Relaxed surfaces of Fe2Co5Ti (Pbam)

Miller indices refer to the conventional cell with roughly a = 4.9 Å, b = 9.7 Å, c = 4.0 Å. A slab's termination, or an adsorbate's site, needn't be the most stable one. Unless it was free, the lattice is the bulk crystal's, which may come from another functional.

A (041) slab (60 Co, 24 Fe and 12 Ti atoms, net moment 155.4 μB), relaxed in r2SCAN:
96
Lattice="4.9119 0 0 0 18.5764 0 0 0 25.0453" pbc="T T F"
Ti 2.256 6.714 7.223
Ti 0.2 16.002 7.223
Fe 3.929 4.368 7.401
Fe 3.439 13.656 7.401
Co 3.063 2.042 7.471
Co 0.625 2.073 7.504
Co 1.447 4.351 7.484
Co 4.728 6.66 7.509
Fe 0.335 9.014 7.532
Co 2.771 9.145 7.53
Co 4.305 11.33 7.471
Co 1.831 11.361 7.504
Co 1.009 13.639 7.484
Co 2.64 15.948 7.509
Fe 2.121 18.302 7.532
Co 4.597 18.434 7.53
Co 4.763 3.264 9.447
Co 3.121 5.592 9.356
Co 1.681 7.84 9.406
Co 2.605 12.552 9.447
Co 4.247 14.88 9.356
Co 0.775 17.128 9.406
Co 1.438 0.94 9.47
Fe 3.949 0.945 9.461
Ti 2.312 3.279 9.458
Fe 0.621 5.606 9.464
Co 4.147 7.917 9.495
Co 1.018 10.228 9.47
Fe 3.419 10.233 9.461
Ti 0.144 12.567 9.458
Fe 1.835 14.894 9.464
Co 3.221 17.205 9.495
Co 3.204 2.15 11.466
Fe 0.684 2.178 11.536
Co 1.646 4.48 11.507
Co 4.114 4.499 11.499
Co 0.874 6.823 11.529
Fe 3.26 6.781 11.462
Ti 0.062 9.13 11.506
Co 2.509 9.117 11.486
Co 4.164 11.438 11.466
Fe 1.772 11.466 11.536
Co 0.81 13.768 11.507
Co 3.254 13.788 11.499
Co 1.582 16.111 11.529
Fe 4.108 16.069 11.462
Ti 2.394 18.418 11.506
Co 4.859 18.405 11.486
Co 1.658 1.057 13.546
Co 4.102 1.077 13.539
Fe 3.14 3.379 13.509
Ti 4.85 5.715 13.54
Co 4.038 8.022 13.516
Co 0.798 10.346 13.546
Co 3.266 10.365 13.539
Fe 4.228 12.667 13.509
Ti 2.517 15.003 13.54
Co 3.33 17.311 13.516
Co 0.748 3.407 13.579
Co 2.403 5.728 13.56
Fe 1.652 8.064 13.584
Co 1.708 12.695 13.579
Co 0.053 15.017 13.56
Fe 0.804 17.352 13.584
Co 2.307 2.293 15.598
Ti 4.768 2.278 15.588
Fe 1.493 4.612 15.584
Co 3.894 4.617 15.576
Co 0.765 6.928 15.551
Co 3.231 7.005 15.639
Fe 4.291 9.239 15.581
Co 0.149 11.581 15.598
Ti 2.6 11.566 15.588
Fe 0.963 13.9 15.584
Co 3.474 13.905 15.576
Co 1.691 16.217 15.551
Co 4.137 16.294 15.639
Fe 3.077 18.527 15.581
Co 1.791 9.253 15.689
Co 0.665 18.541 15.689
Co 3.081 3.484 17.541
Co 2.141 5.7 17.515
Fe 4.577 5.831 17.513
Co 0.184 8.185 17.537
Co 4.287 12.772 17.541
Co 0.315 14.988 17.515
Fe 2.791 15.119 17.513
Co 2.272 17.473 17.537
Fe 1.473 1.189 17.644
Co 3.903 1.206 17.561
Co 0.607 3.515 17.574
Fe 0.983 10.477 17.644
Co 3.465 10.494 17.561
Co 1.849 12.803 17.574
Ti 2.656 8.131 17.823
Ti 4.712 17.419 17.823

A (201) slab (50 Co, 20 Fe and 10 Ti atoms, net moment 128.9 μB), relaxed in r2SCAN:
80
Lattice="9.3497 0 0 0 9.5876 0 0 0 24.2651" pbc="T T F"
Co 0.549 2.366 7.573
Co 5.224 2.428 7.573
Co 7.765 1.091 7.746
Fe 3.01 1.246 7.65
Fe 7.685 3.548 7.65
Co 3.091 3.703 7.746
Ti 0.886 4.85 7.757
Ti 5.561 9.531 7.757
Co 0.868 0 7.997
Co 5.543 4.794 7.997
Co 8.024 5.895 8.267
Co 3.349 8.486 8.267
Fe 3.464 6.047 8.392
Fe 8.139 8.334 8.392
Co 5.937 7.131 8.639
Co 1.262 7.25 8.639
Co 1.887 2.439 9.453
Co 6.562 2.355 9.453
Co 4.383 1.09 9.658
Fe 9 1.232 9.719
Fe 4.326 3.562 9.719
Co 9.058 3.704 9.658
Ti 2.183 0.013 10.042
Co 2.155 4.828 9.991
Ti 6.858 4.781 10.042
Co 6.83 9.554 9.991
Fe 0.034 6.027 10.336
Fe 4.709 8.355 10.336
Co 4.718 5.952 10.402
Co 0.043 8.43 10.402
Co 2.546 7.205 10.67
Co 7.221 7.176 10.67
Co 3.114 2.395 11.534
Co 7.789 2.399 11.534
Fe 5.567 1.233 11.721
Fe 0.893 3.561 11.721
Co 0.969 1.157 11.869
Co 5.643 3.637 11.869
Co 3.469 0 12.133
Ti 8.144 0 12.133
Ti 3.469 4.794 12.133
Co 8.144 4.794 12.133
Co 1.294 5.95 12.396
Co 5.969 8.431 12.396
Fe 6.045 6.027 12.544
Fe 1.37 8.355 12.544
Co 3.823 7.193 12.732
Co 8.498 7.189 12.732
Co 4.392 2.382 13.595
Co 9.067 2.412 13.595
Fe 2.229 1.233 13.929
Co 6.894 1.158 13.863
Co 2.219 3.636 13.863
Fe 6.904 3.561 13.929
Ti 0.08 4.807 14.223
Ti 4.755 9.575 14.223
Co 0.108 0.034 14.274
Co 4.783 4.76 14.274
Fe 2.612 6.026 14.546
Fe 7.287 8.356 14.546
Co 7.23 5.884 14.607
Co 2.555 8.497 14.607
Co 5.051 7.149 14.812
Co 0.376 7.233 14.812
Co 5.675 2.338 15.626
Co 1 2.456 15.626
Fe 8.148 1.253 15.873
Fe 3.474 3.541 15.873
Co 3.588 1.101 15.998
Co 8.263 3.693 15.998
Co 6.07 0 16.268
Co 1.395 4.793 16.268
Ti 1.376 0.056 16.508
Ti 6.051 4.737 16.508
Co 3.847 5.885 16.519
Co 8.522 8.497 16.519
Fe 8.603 6.04 16.615
Fe 3.928 8.342 16.615
Co 1.714 7.16 16.692
Co 6.389 7.222 16.692

A (001) slab (30 Co, 12 Fe and 6 Ti atoms, net moment 77.9 μB), relaxed in r2SCAN with the first 16 atoms held:
48
Lattice="4.9119 0 0 0 9.5876 0 0 0 24.6444" pbc="T T F"
Fe 0.798 1.238 11.328
Co 3.332 1.152 11.328
Co 0.876 3.642 11.328
Fe 3.254 3.556 11.328
Co 4.036 5.945 11.328
Fe 1.658 6.032 11.328
Fe 4.114 8.349 11.328
Co 1.58 8.436 11.328
Co 0 0 13.317
Ti 2.456 0 13.317
Co 1.747 2.385 13.317
Co 4.203 2.409 13.317
Ti 0 4.794 13.317
Co 2.456 4.794 13.317
Co 0.709 7.179 13.317
Co 3.165 7.203 13.317
Co 3.262 1.135 7.304
Co 0.806 3.659 7.304
Co 4.106 5.929 7.304
Co 1.65 8.452 7.304
Fe 0.764 1.198 7.433
Fe 3.22 3.596 7.433
Fe 1.692 5.992 7.433
Fe 4.148 8.39 7.433
Ti 2.456 0 9.325
Co 1.729 2.393 9.318
Co 4.185 2.401 9.318
Ti 0 4.794 9.325
Co 0.727 7.187 9.318
Co 3.183 7.194 9.318
Co 0 0 9.354
Co 2.456 4.794 9.354
Co 3.283 1.107 15.349
Fe 0.788 1.242 15.289
Fe 3.244 3.552 15.289
Co 0.827 3.687 15.349
Co 4.085 5.901 15.349
Fe 1.668 6.036 15.289
Fe 4.124 8.346 15.289
Co 1.629 8.481 15.349
Co 0 0 17.183
Co 1.681 2.425 17.167
Co 4.137 2.368 17.167
Co 2.456 4.794 17.183
Co 0.775 7.219 17.167
Co 3.231 7.162 17.167
Ti 2.456 0 17.447
Ti 0 4.794 17.447

A (010) slab (20 Co, 8 Fe and 4 Ti atoms, net moment 52.5 μB), relaxed in r2SCAN with the first 16 atoms held:
32
Lattice="3.9777 0 0 0 4.9119 0 0 0 32.7237" pbc="T T F"
Co 0 4.036 12.144
Fe 0 1.658 12.23
Co 1.989 0.709 13.377
Co 1.989 3.165 13.401
Fe 0 4.114 14.548
Co 0 1.58 14.635
Co 1.989 0 15.786
Ti 1.989 2.456 15.786
Co 0 3.332 16.938
Fe 0 0.798 17.024
Co 1.989 1.747 18.171
Co 1.989 4.203 18.195
Fe 0 3.254 19.342
Co 0 0.876 19.428
Ti 1.989 0 20.58
Co 1.989 2.456 20.58
Fe 0 0.11 7.576
Co 0 2.525 7.632
Co 1.989 1.646 8.528
Co 1.989 4.108 8.583
Co 0 0.861 9.798
Fe 0 3.268 9.815
Co 1.989 2.43 10.961
Ti 1.989 4.9 11.015
Fe 0 1.649 21.819
Co 0 4.034 21.752
Co 1.989 0.777 22.902
Co 1.989 3.242 23.02
Fe 0 4.383 24.121
Co 0 1.9 24.248
Co 1.989 0.391 25.145
Ti 1.989 2.835 25.375

A (031) slab (50 Co, 20 Fe and 10 Ti atoms, net moment 130.5 μB), relaxed in r2SCAN with the first 29 atoms held:
80
Lattice="4.9119 0 0 0 15.3076 0 0 0 26.8763" pbc="T T F"
Fe 4.114 2.129 11.368
Co 1.58 2.183 11.435
Co 0.709 15.153 11.701
Co 3.165 15.167 11.719
Co 4.036 12.83 11.985
Fe 1.658 12.884 12.052
Ti 0 10.558 12.333
Co 2.456 10.558 12.333
Fe 3.254 8.232 12.613
Co 0.876 8.286 12.681
Co 1.747 5.948 12.946
Co 4.203 5.963 12.965
Co 3.332 3.625 13.23
Fe 0.798 3.68 13.298
Co 0 1.354 13.578
Ti 2.456 1.354 13.578
Fe 4.114 14.335 13.859
Co 1.58 14.39 13.926
Co 0.709 12.052 14.192
Co 3.165 12.067 14.211
Co 4.036 9.729 14.476
Fe 1.658 9.783 14.544
Ti 0 7.457 14.824
Co 2.456 7.457 14.824
Fe 3.254 5.131 15.105
Co 0.876 5.185 15.172
Co 1.747 2.847 15.438
Co 4.203 2.862 15.456
Co 3.332 0.524 15.722
Ti 4.849 1.622 7.339
Co 2.376 1.491 7.612
Fe 3.297 14.527 7.669
Co 0.853 14.563 7.747
Co 4.184 12.218 8.035
Co 1.707 12.277 8.058
Ti 2.388 7.592 8.439
Fe 0.241 9.917 8.388
Co 2.669 10.078 8.385
Co 4.866 7.54 8.713
Fe 4.089 5.237 8.903
Co 1.597 5.265 8.983
Co 0.778 2.971 9.198
Co 3.226 2.997 9.237
Co 4.1 0.663 9.453
Fe 1.67 0.662 9.605
Ti 0.02 13.674 9.843
Co 2.484 13.675 9.843
Co 0.93 11.369 10.162
Fe 3.33 11.368 10.159
Co 1.687 9.002 10.433
Co 4.138 9.083 10.476
Co 3.252 6.75 10.682
Fe 0.751 6.771 10.792
Co 4.897 4.44 11.082
Ti 2.443 4.47 11.096
Fe 0.855 0.595 15.785
Ti 2.497 13.536 16.06
Co 0.055 13.569 16.069
Fe 4.21 11.234 16.36
Co 1.712 11.254 16.472
Co 0.773 8.931 16.664
Co 3.233 9.011 16.723
Co 3.958 6.639 16.985
Fe 1.558 6.651 16.989
Co 2.368 4.343 17.292
Ti 4.833 4.305 17.291
Fe 2.943 1.997 17.646
Co 0.507 1.918 17.786
Co 4.205 15.004 17.819
Co 1.773 15.027 17.87
Fe 0.907 12.738 18.24
Co 3.385 12.742 18.164
Co 0.113 10.453 18.44
Ti 2.588 10.415 18.726
Co 2.168 7.965 18.775
Fe 4.604 8.1 18.755
Co 0.674 5.801 19.1
Co 3.147 5.762 19.072
Fe 1.537 3.507 19.36
Co 3.94 3.53 19.351
